Relaxed point defects in AgCd2InS4 (Cm)

Each is one defect in a periodic cell, named by the atoms that it adds and removes. Nearby atoms may have rearranged, and its site needn't be the most stable one. Unless it was free, the lattice is the bulk crystal's, which may come from another functional.

S in place of one In atom (Ag6Cd12In5S25, charge +1), loosely relaxed in r2SCAN+rVV10:
48
Lattice="4.2567 -6.1656 6.3924 4.2567 6.1656 6.3924 -10.7961 -6.1656 6.3266" pbc="T T T"
In -1.774 -2.039 3.29
Cd 1.769 0 3.574
S -7.058 -4.14 4.431
S 0.486 -2.029 4.435
S 0.482 2.024 4.439
S -3.662 -1.982 4.832
Ag -3.303 -4.03 6.198
Ag -3.2 -0.002 6.319
Cd 0.252 -6.166 6.989
Cd -7.127 -4.079 7.016
Cd 0.211 -2.068 7.017
Cd 0.214 2.069 7.023
S -8.422 -6.172 7.538
S -1.097 -4.133 7.48
S -1.054 0 7.569
S -4.887 -3.914 8.123
S 2.541 -6.166 8.196
S 2.506 -2.062 8.207
S 2.509 2.06 8.206
In -5.01 -2.022 9.631
In 2.481 -4.126 9.686
In 2.526 -0.001 9.673
Cd -1.581 -8.281 9.905
S -5.035 -6.17 9.933
Cd -1.576 -4.052 9.901
Cd -1.439 -0.005 10.025
Cd 6.054 -2.065 10.054
Cd 6.06 2.057 10.061
S -3.11 -6.17 10.804
S -2.802 -2.035 10.824
S 4.745 -0.004 10.806
S 0.593 -4.185 11.227
S -6.829 -10.327 11.285
S -6.831 -2.016 11.271
S 0.739 0 11.291
S -6.436 -6.162 11.35
Ag 0.95 -2.131 12.595
Ag -6.469 -8.336 12.68
Ag -6.457 -3.984 12.686
Ag -6.353 -0.012 12.722
Cd -2.865 -2.096 13.41
Cd -3.094 -6.172 13.498
S -4.329 -8.269 13.937
S -4.323 -4.072 13.944
S 3.159 -2.033 13.877
S -0.769 -6.17 14.542
S -0.629 -2.261 14.523
In -0.755 -4.156 16.031

Ag in place of one S atom (Ag7Cd12In6S23, charge +1), loosely relaxed in r2SCAN+rVV10:
48
Lattice="4.2567 -6.1656 6.3924 4.2567 6.1656 6.3924 -10.7961 -6.1656 6.3266" pbc="T T T"
In -1.784 -2.047 3.296
Cd 1.773 -0.004 3.517
S -7.034 -4.116 4.348
S 0.504 -2.05 4.368
S 0.497 2.037 4.369
S -3.579 -2.044 4.907
Ag -3.2 -4.088 6.316
Ag -3.194 0.002 6.324
Ag 4.38 -2.49 6.621
Ag 4.396 2.499 6.616
Cd -7.205 -4.102 6.907
Cd 0.23 -2.067 6.939
Cd 0.236 2.047 6.942
Cd 0.272 -6.174 6.969
S -8.515 -6.17 7.447
S -1.014 -4.125 7.524
S -1.016 -0.008 7.53
S 2.549 -6.17 8.202
S -5.001 -4.158 8.201
S 2.485 -2.044 8.221
S 2.493 2.028 8.215
In -5.003 -2.082 9.612
In 2.464 -4.131 9.698
In 2.471 -0.006 9.734
In -5.241 -6.174 9.78
Cd -1.467 -8.21 9.96
Cd -1.474 -4.132 9.962
Cd 6.037 -2.045 9.982
Cd -1.438 -0.008 9.975
Cd 6.046 2.031 9.991
S -2.846 -6.174 10.686
S -2.783 -2.062 10.741
S 4.732 -0.007 10.787
S -6.841 -10.282 11.209
S -6.852 -2.053 11.206
S 0.667 -4.119 11.307
S 0.674 0.001 11.336
Ag -6.977 -6.159 11.823
Ag -6.472 -0.003 12.621
Ag 1.058 -2.069 12.71
Cd -2.912 -6.17 13.209
Cd -2.947 -2.072 13.302
S -4.224 -8.19 13.887
S -4.219 -4.15 13.894
S 3.247 -2.06 13.915
S -0.738 -6.171 14.568
S -0.741 -2.02 14.593
In -0.741 -4.094 16.005

Ag in place of one S atom (Ag7Cd12In6S23, charge -1), relaxed in r2SCAN+rVV10:
48
Lattice="4.2567 -6.1656 6.3924 4.2567 6.1656 6.3924 -10.7961 -6.1656 6.3266" pbc="T T T"
In -1.86 -2.102 3.176
Cd 1.903 0 3.823
S 0.407 -2.083 4.267
S 0.401 2.063 4.271
S -7.04 -4.145 4.414
S -3.594 -2.164 4.889
Ag 3.417 -0.044 5.997
Ag -10.691 -6.194 6.433
Ag -3.265 -4.177 6.394
Cd 0.226 -1.987 6.821
Cd 0.228 1.995 6.825
Cd 0.172 -6.167 6.945
Cd -7.172 -4.13 6.996
S -1.014 -4.054 7.522
S -1.117 0.003 7.494
S -8.496 -6.171 7.657
S 2.554 -1.947 7.974
S 2.528 2.012 8.03
S 2.428 -6.162 8.172
S -4.987 -4.173 8.303
In 2.394 -4.017 9.545
In -4.974 -2.061 9.579
In 2.49 0.012 9.555
Cd -1.481 -8.232 9.966
Cd -1.484 -4.115 9.968
Cd 6.034 -2.072 10.017
Cd -1.433 -0.006 9.957
Cd 6.039 2.046 10.011
In -5.365 -6.16 10.191
S -2.746 -6.173 10.721
S -2.786 -2.033 10.806
S 4.699 -0.009 10.754
S -6.812 -10.417 11.183
S -6.816 -1.964 11.188
S 0.741 -0.006 11.226
S 0.661 -4.016 11.275
Ag 1.07 -6.168 12.44
Ag -6.193 -8.696 12.73
Ag -6.245 -3.702 12.749
Ag 0.984 -2.009 12.778
Cd -2.784 -6.163 13.218
Cd -2.913 -2.044 13.389
S -4.16 -8.158 13.924
S -4.172 -4.176 13.915
S 3.233 -2.108 13.913
S -0.605 -6.17 14.529
S -0.731 -1.997 14.7
In -0.713 -4.111 15.967

Ag in place of one S atom (Ag7Cd12In6S23, charge -3), loosely relaxed in r2SCAN+rVV10:
48
Lattice="4.2567 -6.1656 6.3924 4.2567 6.1656 6.3924 -10.7961 -6.1656 6.3266" pbc="T T T"
In -1.998 -1.745 2.91
Cd 1.765 0.047 3.844
S 0.315 -1.991 4.311
S -7.13 -4.137 4.422
S 0.689 2.21 4.674
S -3.543 -2.012 4.826
S 3.269 -4.522 5.766
Ag -2.927 -3.928 6.306
Cd 0.285 -6.643 6.911
Cd -7.184 -4.02 6.924
Cd 0.273 -2.169 6.893
Cd 0.185 1.994 7.148
S -0.827 -4.35 7.538
S -1.083 -0.135 7.55
S -8.479 -6.058 7.694
Ag 2.715 -5.897 7.684
S -4.894 -4.108 8.077
S 2.467 -1.915 8.166
S 2.498 2.063 8.211
In -4.884 -2.049 9.491
In -5.005 -6.11 9.6
In 2.395 0.033 9.613
In 2.728 -4.185 9.691
Cd -1.29 -4.129 9.975
Cd 6.124 -1.964 10.023
Cd -1.516 0.058 9.997
Cd -1.535 -8.271 10.112
Cd 5.975 2.072 10.214
S 4.602 -0.056 10.737
S -2.787 -6.096 10.804
S -2.731 -2.101 10.783
S -6.691 -2.265 11.113
S -6.744 -6.266 11.304
S 0.794 -4.006 11.317
S 0.647 0.232 11.264
Ag -5.866 -0.397 12.409
Ag 0.916 -1.858 12.537
Ag -6.543 -8.45 12.567
Ag 0.979 -6.111 12.668
Ag -6.452 -4.217 12.777
Cd -2.993 -6.129 13.39
Cd -2.996 -2 13.391
S -4.347 -8.192 13.876
S 2.927 -2.237 14.023
S -4.289 -4.064 14.064
S -0.727 -1.845 14.48
S -0.745 -6.169 14.571
In -1.269 -3.927 16.35

Ag in place of one S atom (Ag7Cd12In6S23, charge -2, atomic moments summing to 0.6 μB), loosely relaxed in r2SCAN+rVV10:
48
Lattice="4.2567 -6.1656 6.3924 4.2567 6.1656 6.3924 -10.7961 -6.1656 6.3266" pbc="T T T"
In -1.826 -1.818 3.032
Cd 1.824 0.007 3.669
S 0.419 -2.018 4.321
S -6.989 -4.081 4.363
S 0.578 2.098 4.485
S -3.45 -2.043 4.866
S 2.823 -4.334 5.988
Ag -3.11 -4.024 6.338
Cd 0.152 -6.219 6.8
Cd -7.198 -4.127 6.874
Cd 0.328 -2.099 6.881
Cd 0.269 2.042 7.018
S -8.591 -6.146 7.499
S -0.998 -0.05 7.546
S -0.972 -4.136 7.594
Ag 2.71 -5.974 7.761
S -4.975 -4.178 8.165
S 2.475 -1.886 8.245
S 2.529 2.06 8.207
In -4.933 -2.083 9.544
In -4.989 -6.209 9.651
In 2.542 -4.067 9.667
In 2.357 0.072 9.683
Cd 6.15 -2.084 9.98
Cd -1.475 0.039 9.985
Cd -1.394 -8.218 10.085
Cd -1.339 -4.1 10.053
Cd 5.981 2.01 10.124
S 4.634 -0.12 10.67
S -2.758 -6.129 10.796
S -2.755 -2.072 10.794
S -6.719 -2.137 11.209
S -6.786 -6.291 11.297
S 0.764 -3.972 11.382
S 0.636 0.076 11.371
Ag -6.525 -8.467 12.591
Ag 1.084 -6.116 12.632
Ag -6.426 -4.206 12.704
Ag 1.004 -1.925 12.834
Cd -2.946 -6.212 13.384
Cd -2.994 -2.053 13.384
S -4.328 -8.267 13.835
S -4.253 -4.143 14.022
S 3.208 -2.074 14
S -0.68 -6.261 14.507
S -0.781 -2.052 14.63
In -1.112 -4.152 16.418
Ag -1.834 -6.045 18.501

Ag in place of one In atom (Ag7Cd12In5S24, charge -2), relaxed in r2SCAN+rVV10:
48
Lattice="4.2567 -6.1656 6.3924 4.2567 6.1656 6.3924 -10.7961 -6.1656 6.3266" pbc="T T T"
In -1.771 -2.056 3.299
Cd 1.905 -0.006 3.635
S -7.055 -4.115 4.374
S 0.473 -2.061 4.382
S 0.469 2.05 4.381
S -3.541 -2.057 4.928
Ag -3.23 -4.094 6.389
Ag -3.227 0.006 6.355
Cd 0.271 -2.052 6.944
Cd 0.273 2.046 6.942
Cd 0.234 -6.172 6.971
Cd -7.222 -4.109 6.973
S -8.559 -6.174 7.495
S -1.002 -4.099 7.575
S -1.014 -0.003 7.565
S 2.502 -6.166 8.215
S -5.018 -4.081 8.175
S 2.51 -2.058 8.23
S 2.511 2.063 8.227
In -5.043 -2.105 9.606
Ag -5.093 -6.184 9.712
In 2.48 -4.108 9.692
In 2.479 0.005 9.686
Cd -1.472 -8.173 10.038
Cd -1.489 -4.175 10.039
Cd 6.095 -2.065 10.012
Cd -1.464 -0.008 10.023
Cd 6.102 2.056 10.011
S -2.773 -6.178 10.778
S -2.801 -2.062 10.766
S 4.73 -0.003 10.793
S -6.827 -10.29 11.267
S 0.708 -4.107 11.316
S -6.833 -2.03 11.268
S 0.705 0.008 11.328
S -6.928 -6.164 11.374
Ag -6.486 -4.114 12.643
Ag -6.485 -8.207 12.655
Ag -6.467 0.006 12.683
Ag 1.027 -2.06 12.76
Cd -3.002 -6.171 13.267
Cd -2.969 -2.075 13.364
S -4.313 -8.224 13.902
S -4.32 -4.121 13.899
S 3.25 -2.077 13.963
S -0.774 -6.167 14.599
S -0.758 -2.095 14.555
In -0.782 -4.061 15.997

Ag in place of one In atom (Ag7Cd12In5S24, charge -1, atomic moments summing to 0.8 μB), relaxed in r2SCAN+rVV10:
48
Lattice="4.2567 -6.1656 6.3924 4.2567 6.1656 6.3924 -10.7961 -6.1656 6.3266" pbc="T T T"
In -1.768 -2.05 3.29
Cd 1.848 -0.007 3.628
S -7.041 -4.112 4.382
S 0.476 -2.062 4.398
S 0.479 2.053 4.397
S -3.535 -2.057 4.928
Ag -3.252 -4.092 6.38
Ag -3.242 0 6.351
Cd 0.222 -6.169 6.991
Cd -7.227 -4.107 6.966
Cd 0.251 -2.055 6.967
Cd 0.25 2.05 6.966
S -8.572 -6.169 7.496
S -1.021 -4.1 7.578
S -1.028 -0.003 7.568
S 2.518 -6.164 8.201
S -5.022 -4.094 8.18
S 2.519 -2.055 8.22
S 2.517 2.056 8.219
In -5.006 -2.11 9.609
Ag -5.149 -6.174 9.681
In 2.49 -4.111 9.686
In 2.485 0.002 9.689
Cd -1.472 -8.155 10.043
Cd -1.47 -4.181 10.043
Cd 6.07 -2.059 10.015
Cd -1.444 -0.003 10.026
Cd 6.07 2.051 10.017
S -2.8 -6.168 10.766
S -2.785 -2.061 10.773
S 4.736 -0.004 10.808
S -6.825 -10.265 11.273
S 0.723 -4.109 11.323
S -6.825 -2.072 11.276
S 0.718 0.004 11.338
S -6.923 -6.169 11.369
Ag -6.444 -8.212 12.623
Ag -6.446 -4.128 12.625
Ag -6.452 -0.002 12.622
Ag 1.005 -2.064 12.766
Cd -2.984 -6.165 13.247
Cd -2.969 -2.066 13.357
S -4.305 -8.211 13.908
S -4.309 -4.122 13.91
S 3.235 -2.071 13.97
S -0.779 -6.171 14.613
S -0.764 -2.083 14.571
In -0.747 -4.066 16

Cd in place of one S atom (Ag6Cd13In6S23, charge +2), relaxed in r2SCAN+rVV10:
48
Lattice="4.2567 -6.1656 6.3924 4.2567 6.1656 6.3924 -10.7961 -6.1656 6.3266" pbc="T T T"
In -1.826 -2.063 3.332
Cd 1.349 -0.003 3.306
S -7.026 -4.114 4.343
S 0.476 -2.084 4.388
S 0.467 2.074 4.385
S -3.604 -2.023 4.947
Ag -3.157 -4.069 6.291
Ag -3.206 0.01 6.363
Ag 4.315 -2.505 6.698
Ag 4.334 2.517 6.696
Cd -7.216 -4.071 6.884
Cd 0.33 -6.177 6.973
Cd 0.206 -2.063 6.962
Cd 0.21 2.038 6.961
S -8.474 -6.168 7.422
S -0.993 -4.149 7.516
S -1.034 -0.011 7.542
S 2.596 -6.173 8.244
S -4.989 -4.115 8.151
S 2.442 -2.035 8.264
S 2.451 2.023 8.255
In -4.98 -6.175 9.567
In -4.997 -2.07 9.637
In 2.421 -4.12 9.729
In 2.474 -0.004 9.787
Cd -1.434 -8.247 9.937
Cd -1.442 -4.1 9.943
Cd 6.038 -2.034 9.974
Cd -1.429 -0.008 9.984
Cd 6.055 2.025 9.99
S -2.763 -6.175 10.697
S -2.776 -2.065 10.735
S 4.748 -0.004 10.793
S -6.845 -10.26 11.234
S -6.858 -2.094 11.217
S 0.644 -4.128 11.347
S 0.662 0.007 11.368
Cd -6.752 -6.159 11.801
Ag -6.439 -0.021 12.579
Ag 1.094 -2.073 12.686
Cd -2.906 -6.166 13.229
Cd -2.957 -2.098 13.278
S -4.252 -8.175 13.871
S -4.245 -4.158 13.884
S 3.266 -2.041 13.902
S -0.73 -2.069 14.546
S -0.754 -6.171 14.593
In -0.737 -4.11 16.037

Cd in place of one S atom (Ag6Cd13In6S23, charge -2), loosely relaxed in r2SCAN+rVV10:
48
Lattice="4.2567 -6.1656 6.3924 4.2567 6.1656 6.3924 -10.7961 -6.1656 6.3266" pbc="T T T"
Ag 0.002 -0.016 0.038
In -1.953 -2.025 3.292
Cd 1.94 -0.089 3.801
S 0.332 -2.151 4.275
S 0.408 2.057 4.275
S -7.002 -4.166 4.381
S -3.624 -2.19 5.037
Cd 3.275 -0.139 6.133
Ag -3.156 -0.013 6.15
Ag -3.296 -4.486 6.257
Cd 0.176 -2.143 6.815
Cd 0.208 2.111 6.819
Cd 0.141 -6.177 6.933
Cd -7.18 -4.15 6.98
S -0.996 -0.009 7.419
S -8.589 -6.139 7.597
S -1.158 -4.131 7.556
S 2.384 -2.5 8.05
S 2.458 2.455 7.95
S 2.377 -6.167 8.232
S -4.964 -4.119 8.24
S -4.982 -8.025 8.354
In 2.812 -0.006 8.961
In -4.939 -2.024 9.568
In 2.335 -4.203 9.777
Cd -1.324 0.001 9.893
Cd -1.429 -8.237 9.995
Cd -1.423 -4.09 10.027
Cd 6.047 -2.056 10.036
Cd 6.029 2.023 10.026
In -5.311 -5.935 10.305
S -2.662 -6.168 10.742
S -2.741 -1.985 10.79
S 0.996 -0.016 10.809
S 4.719 -0.022 10.765
S -6.781 -10.366 11.164
S -6.772 -2.022 11.189
S 0.63 -3.971 11.48
Ag 0.892 -1.663 12.717
Ag -6.194 -3.82 12.752
Ag -6.281 -8.847 12.991
Cd -2.825 -6.144 13.228
Cd -2.885 -1.942 13.401
S -4.151 -8.176 13.924
S -4.085 -4.095 13.948
S 3.102 -2.07 13.916
S -0.63 -6.117 14.543
In -0.686 -4.02 15.953

Cd in place of one S atom (Ag6Cd13In6S23, charge -4), relaxed in r2SCAN+rVV10:
48
Lattice="4.2567 -6.1656 6.3924 4.2567 6.1656 6.3924 -10.7961 -6.1656 6.3266" pbc="T T T"
In -1.989 -2.017 3.33
Cd 1.864 -0.044 3.856
S 0.295 -2.155 4.316
S -7.043 -4.193 4.435
S -3.611 -2.216 5.105
Cd 3.43 -0.067 6.036
Ag -3.268 -4.592 6.258
Cd 0.163 -2.12 6.863
Cd 0.161 2.103 6.864
Cd 0.138 -6.173 6.955
Cd -7.192 -4.283 6.993
S -1.044 -0.01 7.462
S -8.779 -6.154 7.644
S -1.161 -4.126 7.622
S 2.416 -2.506 7.986
S 2.42 2.5 7.955
S -5.003 -7.583 8.188
S -4.991 -4.58 8.212
S 2.362 -6.168 8.261
In 2.901 0.007 8.839
In -4.945 -2.284 9.307
In 2.288 -4.165 9.748
Cd -1.371 0.005 9.974
Cd -1.46 -8.315 10.103
Cd -1.444 -4.039 10.118
Cd 6.064 -2.068 10.082
Cd 6.065 2.046 10.091
In -5.245 -6.095 10.355
S 4.588 -4.064 10.709
S 1.062 0.002 10.671
S -2.615 -6.174 10.829
S -2.775 -1.988 10.834
S 4.716 -0.016 10.77
S -6.734 -10.27 11.086
S -6.76 -2.082 11.147
S 0.659 -3.964 11.518
Ag 0.971 -1.576 12.646
Ag 0.959 -6.182 12.681
Ag -6.141 -3.707 12.813
Ag -6.165 -8.788 12.879
Cd -2.761 -6.164 13.343
Cd -2.934 -1.863 13.406
S -4.095 -8.237 13.978
S -4.065 -4.082 13.99
S 3.089 -2.053 13.998
S -0.648 -6.202 14.675
In -0.663 -3.831 15.563
Ag -2.237 -6.152 18.886

Cd in place of one S atom (Ag6Cd13In6S23, charge +1, atomic moments summing to 0.6 μB), relaxed in r2SCAN+rVV10:
48
Lattice="4.2567 -6.1656 6.3924 4.2567 6.1656 6.3924 -10.7961 -6.1656 6.3266" pbc="T T T"
In -1.842 -2.064 3.308
Cd 1.461 -0.009 3.44
S -7.028 -4.125 4.359
S 0.443 -2.11 4.373
S 0.436 2.091 4.37
S -3.602 -2.053 4.942
Ag -3.149 -4.096 6.319
Ag -3.21 0.005 6.318
Ag 4.353 -2.467 6.621
Ag 4.36 2.475 6.632
Cd -7.184 -4.086 6.917
Cd 0.234 -2.043 6.945
Cd 0.232 2.023 6.943
Cd 0.312 -6.176 6.976
S -8.472 -6.17 7.486
S -0.972 -4.126 7.528
S -1.044 -0.01 7.535
S 2.581 -6.172 8.229
S -4.96 -4.111 8.163
S 2.474 -2.046 8.234
S 2.468 2.035 8.233
In -4.988 -2.075 9.611
In -5.109 -6.169 9.721
In 2.406 -4.114 9.702
In 2.491 -0.005 9.734
Cd -1.451 -8.237 9.954
Cd -1.455 -4.107 9.957
Cd 6.052 -2.041 9.977
Cd -1.42 -0.008 9.984
Cd 6.064 2.024 9.988
S -2.753 -6.173 10.694
S -2.776 -2.054 10.752
S 4.749 -0.008 10.791
S -6.826 -10.284 11.221
S -6.838 -2.066 11.214
S 0.648 -4.106 11.339
S 0.694 0.007 11.334
Cd -7.124 -6.159 11.77
Ag -6.415 -0.014 12.618
Ag 1.102 -2.051 12.705
Cd -2.907 -6.167 13.211
Cd -2.926 -2.086 13.31
S -4.236 -8.186 13.876
S -4.233 -4.15 13.884
S 3.282 -2.059 13.917
S -0.743 -6.171 14.576
S -0.7 -2.062 14.557
In -0.726 -4.1 16.004

Cd in place of one S atom (Ag6Cd13In6S23, charge -1, atomic moments summing to 0.5 μB), relaxed in r2SCAN+rVV10:
48
Lattice="4.2567 -6.1656 6.3924 4.2567 6.1656 6.3924 -10.7961 -6.1656 6.3266" pbc="T T T"
In -1.922 -2.082 3.227
Cd 1.822 -0.035 3.646
S 0.357 -2.109 4.281
S 0.391 2.073 4.282
S -7.035 -4.139 4.38
S -3.622 -2.129 4.958
Cd 3.355 -0.036 5.9
Ag -3.156 -0.007 6.173
Ag -3.228 -4.201 6.372
Cd 0.253 -2.036 6.83
Cd 0.254 2.025 6.832
Cd 0.203 -6.168 6.936
Cd -7.153 -4.153 6.966
S -8.559 -6.163 7.496
S -1.008 -4.078 7.532
S -1.031 -0.006 7.499
S 2.524 -2.083 8.093
S 2.525 2.073 8.082
S 2.445 -6.164 8.195
S -4.968 -4.144 8.26
In 2.511 0.001 9.526
In 2.363 -4.093 9.636
In -4.989 -2.062 9.589
Cd -1.435 -0.01 9.947
Cd -1.468 -8.229 9.977
Cd -1.46 -4.115 9.981
Cd 6.034 -2.077 10.014
Cd 6.022 2.064 10.007
In -5.331 -6.134 10.111
S -2.726 -6.17 10.705
S 4.714 -0.01 10.75
S -2.778 -2.04 10.776
S -6.827 -10.313 11.197
S -6.825 -2.028 11.216
S 0.748 -0.002 11.2
S 0.648 -4.045 11.35
Ag -6.512 0.008 12.705
Ag -6.219 -3.75 12.807
Ag 1.028 -1.968 12.761
Ag -6.221 -8.665 12.852
Cd -2.827 -6.159 13.199
Cd -2.885 -2.001 13.366
S -4.115 -8.189 13.938
S -4.108 -4.13 13.938
S 3.253 -2.097 13.921
S -0.653 -6.162 14.554
S -0.703 -1.993 14.663
In -0.727 -4.087 15.969

Cd in place of one S atom (Ag6Cd13In6S23, charge -3, atomic moments summing to 0.6 μB), relaxed in r2SCAN+rVV10:
48
Lattice="4.2567 -6.1656 6.3924 4.2567 6.1656 6.3924 -10.7961 -6.1656 6.3266" pbc="T T T"
In -1.985 -2.035 3.316
Cd 1.895 -0.06 3.848
S 0.307 -2.151 4.281
S 0.357 2.087 4.282
S -7.019 -4.189 4.413
S -3.628 -2.237 5.08
Cd 3.466 -0.075 6.026
Ag -3.306 -4.613 6.269
Cd 0.154 -2.119 6.823
Cd 0.159 2.102 6.825
Cd 0.128 -6.173 6.939
Cd -7.16 -4.244 6.996
S -1.059 -0.008 7.416
S -8.679 -6.154 7.63
S -1.17 -4.122 7.576
S 2.408 2.483 7.936
S 2.382 -2.497 7.994
S -4.968 -7.854 8.298
S 2.349 -6.166 8.261
S -4.96 -4.357 8.259
In 2.901 0.003 8.835
In -4.947 -2.144 9.479
In 2.296 -4.161 9.757
Cd -1.338 -0.003 9.911
Cd -1.441 -8.283 10.038
Cd -1.425 -4.065 10.059
Cd 6.064 -2.06 10.07
Cd 6.049 2.034 10.065
In -5.251 -6.065 10.282
S 1.046 -0.001 10.685
S -2.623 -6.173 10.776
S -2.754 -1.987 10.814
S 4.719 -0.018 10.764
S -6.761 -10.307 11.161
S -6.761 -2.033 11.193
S 0.638 -3.934 11.504
Ag 1 -6.18 12.541
Ag 0.916 -1.538 12.677
Ag -6.164 -3.699 12.861
Ag -6.218 -8.817 12.99
Cd -2.821 -6.161 13.27
Cd -2.888 -1.889 13.407
S 3.079 -2.059 13.947
S -4.091 -8.231 13.969
S -4.05 -4.079 13.984
S -0.648 -6.17 14.578
In -0.688 -3.969 15.827
Ag -2.293 -6.149 19.074

Cd in place of one Ag atom (Ag5Cd13In6S24, charge +1), relaxed in r2SCAN+rVV10:
48
Lattice="4.2567 -6.1656 6.3924 4.2567 6.1656 6.3924 -10.7961 -6.1656 6.3266" pbc="T T T"
In -1.766 -2.096 3.32
Cd 1.808 0 3.664
S -7.04 -4.118 4.367
S 0.486 -2.061 4.401
S 0.482 2.06 4.4
S -3.566 -2.04 4.926
Ag -3.216 -4.092 6.329
Ag -3.202 0.006 6.334
Cd -7.251 -4.085 6.914
Cd 0.188 -6.17 6.961
Cd 0.248 -2.057 6.973
Cd 0.249 2.05 6.974
S -8.55 -6.168 7.518
S -1.039 -4.101 7.55
S -1.025 -0.003 7.546
S 2.484 -6.169 8.221
S -5.027 -4.115 8.196
S 2.511 -2.052 8.221
S 2.513 2.05 8.217
In -5.009 -2.053 9.631
In -5.019 -6.166 9.679
In 2.486 -4.077 9.714
In 2.467 0.001 9.696
Cd -1.438 -8.219 9.991
Cd -1.443 -4.113 9.99
Cd 6.043 -2.039 10.026
Cd -1.423 -0.003 9.986
Cd 6.055 2.043 10.028
S -2.782 -6.167 10.768
S -2.789 -2.049 10.758
S 4.724 0.003 10.801
S -6.82 -10.266 11.293
S -6.839 -6.163 11.276
S 0.686 -4.117 11.319
S -6.825 -2.048 11.286
S 0.69 0.006 11.336
Ag -6.465 -8.183 12.721
Ag -6.469 -4.124 12.699
Ag 1.039 -2.06 12.717
Cd -6.483 0.006 12.706
Cd -3.022 -6.163 13.322
Cd -2.998 -2.088 13.306
S -4.284 -8.225 13.926
S -4.296 -4.109 13.924
S 3.216 -2.072 13.941
S -0.765 -6.161 14.577
S -0.772 -2.05 14.586
In -0.748 -4.106 16.029

Cd in place of one In atom (Ag6Cd13In5S24, charge -1), relaxed in r2SCAN+rVV10:
48
Lattice="4.2567 -6.1656 6.3924 4.2567 6.1656 6.3924 -10.7961 -6.1656 6.3266" pbc="T T T"
In -1.77 -2.055 3.303
Cd 1.857 -0.004 3.634
S -7.051 -4.118 4.37
S 0.474 -2.062 4.392
S 0.471 2.052 4.391
S -3.551 -2.053 4.927
Ag -3.214 0.008 6.344
Ag -3.211 -4.098 6.36
Cd 0.247 -6.173 6.967
Cd -7.252 -4.107 6.951
Cd 0.261 -2.055 6.956
Cd 0.265 2.049 6.954
S -8.552 -6.172 7.506
S -1.008 -4.109 7.561
S -1.018 -0.003 7.558
S 2.507 -6.165 8.222
S -5.021 -4.062 8.163
S 2.505 -2.056 8.232
S 2.507 2.058 8.23
In -5.047 -2.076 9.636
Cd -5.069 -6.172 9.681
In 2.482 -4.109 9.695
In 2.481 0.002 9.695
Cd -1.454 -8.206 10.012
Cd -1.464 -4.143 10.014
Cd 6.087 -2.062 10.02
Cd -1.455 -0.01 10.009
Cd 6.092 2.053 10.019
S -2.748 -6.176 10.784
S -2.799 -2.062 10.762
S 4.731 -0.004 10.792
S -6.834 -10.283 11.28
S -6.909 -6.166 11.346
S 0.699 -4.108 11.318
S -6.838 -2.04 11.282
S 0.695 0.008 11.326
Ag -6.485 -8.215 12.681
Ag -6.484 -4.111 12.67
Ag 1.041 -2.054 12.738
Ag -6.47 0.006 12.69
Cd -3.008 -6.171 13.3
Cd -2.996 -2.072 13.343
S -4.308 -8.222 13.908
S -4.311 -4.121 13.905
S 3.242 -2.068 13.95
S -0.765 -6.168 14.591
S -0.763 -2.113 14.552
In -0.784 -4.095 16.03

In in place of one S atom (Ag6Cd12In7S23, charge +1), relaxed in r2SCAN+rVV10:
48
Lattice="4.2567 -6.1656 6.3924 4.2567 6.1656 6.3924 -10.7961 -6.1656 6.3266" pbc="T T T"
Cd 1.219 -0.01 3.192
In -1.869 -2.079 3.32
S -7.009 -4.122 4.366
S 0.449 -2.097 4.355
S 0.448 2.078 4.354
S -3.602 -2.13 4.973
In 3.377 -0.002 5.623
Ag -3.145 -4.179 6.404
Cd -7.122 -4.059 6.925
Cd 0.244 -2.011 6.942
Cd 0.225 2 6.939
Cd 0.322 -6.173 6.961
S -8.434 -6.165 7.397
S -0.923 -4.113 7.539
S -1.091 -0.01 7.505
S 2.601 -6.173 8.246
S -4.948 -4.135 8.212
S 2.51 -2.053 8.213
S 2.485 2.045 8.224
In -4.959 -2.083 9.601
In 2.391 -4.097 9.705
In 2.502 -0.008 9.719
In -5.233 -6.166 9.904
Cd -1.451 -8.217 9.972
Cd -1.453 -4.122 9.97
Cd 6.054 -2.046 9.972
Cd -1.421 -0.006 9.965
Cd 6.062 2.03 9.978
S -2.756 -6.17 10.695
S -2.756 -2.053 10.758
S 4.76 -0.008 10.782
S -6.822 -10.281 11.204
S -6.831 -2.078 11.2
S 0.702 0 11.307
S 0.656 -4.043 11.358
Ag 1.005 -6.166 12.601
Ag -6.41 -0.019 12.581
Ag 1.106 -1.99 12.785
Ag -6.369 -8.651 12.912
Ag -6.393 -3.686 12.937
Cd -2.851 -6.158 13.2
Cd -2.866 -2.104 13.318
S -4.206 -8.168 13.879
S -4.214 -4.155 13.882
S 3.323 -2.061 13.932
S -0.708 -6.169 14.582
S -0.689 -2.036 14.607
In -0.697 -4.089 15.992

In in place of one S atom (Ag6Cd12In7S23, charge +3), loosely relaxed in r2SCAN+rVV10:
48
Lattice="4.2567 -6.1656 6.3924 4.2567 6.1656 6.3924 -10.7961 -6.1656 6.3266" pbc="T T T"
Cd 1.143 0.003 3.313
In -1.878 -2.104 3.37
S -7.067 -4.103 4.422
S 0.405 -2.108 4.432
S 0.403 2.118 4.428
S -3.557 -2.131 5.103
Ag -3.154 -0.02 6.338
Ag -3.297 -4.193 6.518
Ag 4.233 -2.331 6.569
Ag 4.226 2.355 6.586
Cd -7.406 -4.113 6.938
Cd 0.256 -6.166 6.991
Cd 0.114 -2.083 6.986
Cd 0.106 2.093 6.982
S -8.721 -6.158 7.411
S -1.037 0.004 7.614
S -1.094 -4.171 7.698
S 2.379 -2.045 8.245
S 2.369 2.05 8.245
S 2.492 -6.17 8.324
S -5.246 -4.137 8.284
In -3.758 -6.177 8.388
In -5.003 -2.076 9.706
In 2.422 0.003 9.732
In 2.38 -4.063 9.753
Cd 5.981 -2.021 9.98
Cd -1.52 0.002 10.026
Cd 5.984 2.033 9.987
Cd -1.401 -8.25 10.19
Cd -1.397 -4.087 10.185
S -2.91 -6.168 10.734
S -2.803 -2.066 10.81
S 4.669 0.004 10.822
S -6.918 -10.226 11.236
S -6.915 -2.114 11.22
S 0.618 -0.007 11.365
In -5.784 -6.145 11.51
S 0.706 -4.069 11.489
Ag 8.356 -0.012 12.605
Ag 0.951 -2.002 12.896
Cd -3.154 -2.037 13.324
Cd -2.827 -6.157 13.532
S -4.323 -8.116 13.854
S -4.323 -4.199 13.859
S 3.151 -1.985 14.095
S -0.636 -6.164 14.67
S -0.989 -2.039 14.666
In -0.756 -4.088 16.106
